Relaxed point defects in Pd12ZnSb3 (P4/mmm)

Each is one defect in a periodic cell, named by the atoms that it adds and removes. Nearby atoms may have rearranged, and its site needn't be the most stable one. Unless it was free, the lattice is the bulk crystal's, which may come from another functional.

One Zn vacancy (Pd60Sb15Zn4), relaxed in r2SCAN:
79
Lattice="-4.0003 -8.0006 0 -8.0006 4.0003 0 4.0003 0 -15.8184" pbc="T T T"
Pd -0.105 -3.889 -15.811
Zn -1.951 -1.955 -15.816
Zn 1.97 -1.969 -15.816
Pd -3.935 0.186 -15.811
Pd -0.014 -6.021 -14.127
Pd -3.99 -1.985 -14.123
Pd -5.993 -4.036 -14.047
Pd -6.014 0.041 -14.049
Pd -3.986 -6.008 -13.906
Pd -1.994 -3.99 -13.852
Pd -0.022 -1.986 -13.851
Pd -1.996 0.017 -13.885
Pd 2 -0.029 -13.91
Pd -3.992 2.008 -13.765
Sb -5.991 -2.023 -12.321
Sb -1.972 -5.992 -12.091
Sb -2.047 -1.986 -12.063
Sb 1.972 -2.042 -12.041
Sb -1.973 2.046 -12.04
Pd 0.107 -4.165 -11.871
Pd -4.059 -3.93 -11.886
Pd -7.996 -3.812 -11.862
Pd -4.085 -0.152 -11.888
Pd 0.04 0.069 -11.853
Pd -0.035 -2.016 -10.058
Pd -4.023 2.004 -10.104
Pd -2.001 -4.03 -9.998
Pd -2.012 0.043 -9.951
Pd -3.982 -6.002 -9.862
Pd -5.997 -3.993 -9.925
Pd -3.974 -1.989 -9.826
Pd -5.999 -0.004 -9.819
Pd 2.004 -0.016 -9.842
Pd -8.004 -2 -9.722
Sb -5.958 -6.008 -7.914
Sb -2.016 -5.994 -7.905
Pd -7.928 -4.183 -7.91
Pd -4 -4 -7.909
Pd -0.072 -3.818 -7.908
Sb -5.984 -2.007 -7.914
Sb -2.043 -1.993 -7.904
Pd -0.056 -0.141 -7.915
Pd -3.944 0.141 -7.903
Sb -6 2 -7.909
Pd -7.997 -2.001 -6.096
Pd -4.027 -6.012 -5.992
Pd -10.002 -3.996 -5.999
Pd -4.019 -1.999 -5.956
Pd -6.005 0.016 -5.976
Pd -2.003 -4.007 -5.893
Pd -1.989 -0.043 -5.867
Pd -6 -3.97 -5.821
Pd -3.966 2.016 -5.761
Pd 0.023 -2.004 -5.714
Pd -8.006 -0.188 -3.956
Pd -4.04 -0.069 -3.965
Pd -3.942 -4.07 -3.932
Pd -8.107 -3.836 -3.947
Pd 0.084 0.152 -3.93
Sb -5.953 -6.014 -3.756
Sb -2.028 -2.046 -3.779
Sb -5.972 2.042 -3.777
Sb -6.029 -2.009 -3.728
Sb -10.01 -1.977 -3.497
Pd -8.009 1.993 -2.053
Pd -6.006 -4.011 -1.966
Pd -3.978 1.986 -1.967
Pd -4.014 -1.992 -1.913
Pd -6 0.029 -1.908
Pd -2.004 -0.017 -1.933
Pd -9.987 -4.041 -1.769
Pd -2.007 -3.964 -1.771
Pd -4.011 -6.016 -1.696
Pd -7.987 -1.979 -1.691
Zn -6.049 -6.045 -0.003
Pd -7.896 -4.111 -0.007
Pd -4 0 0
Zn -5.971 1.969 -0.002
Pd -8.066 3.815 -0.007
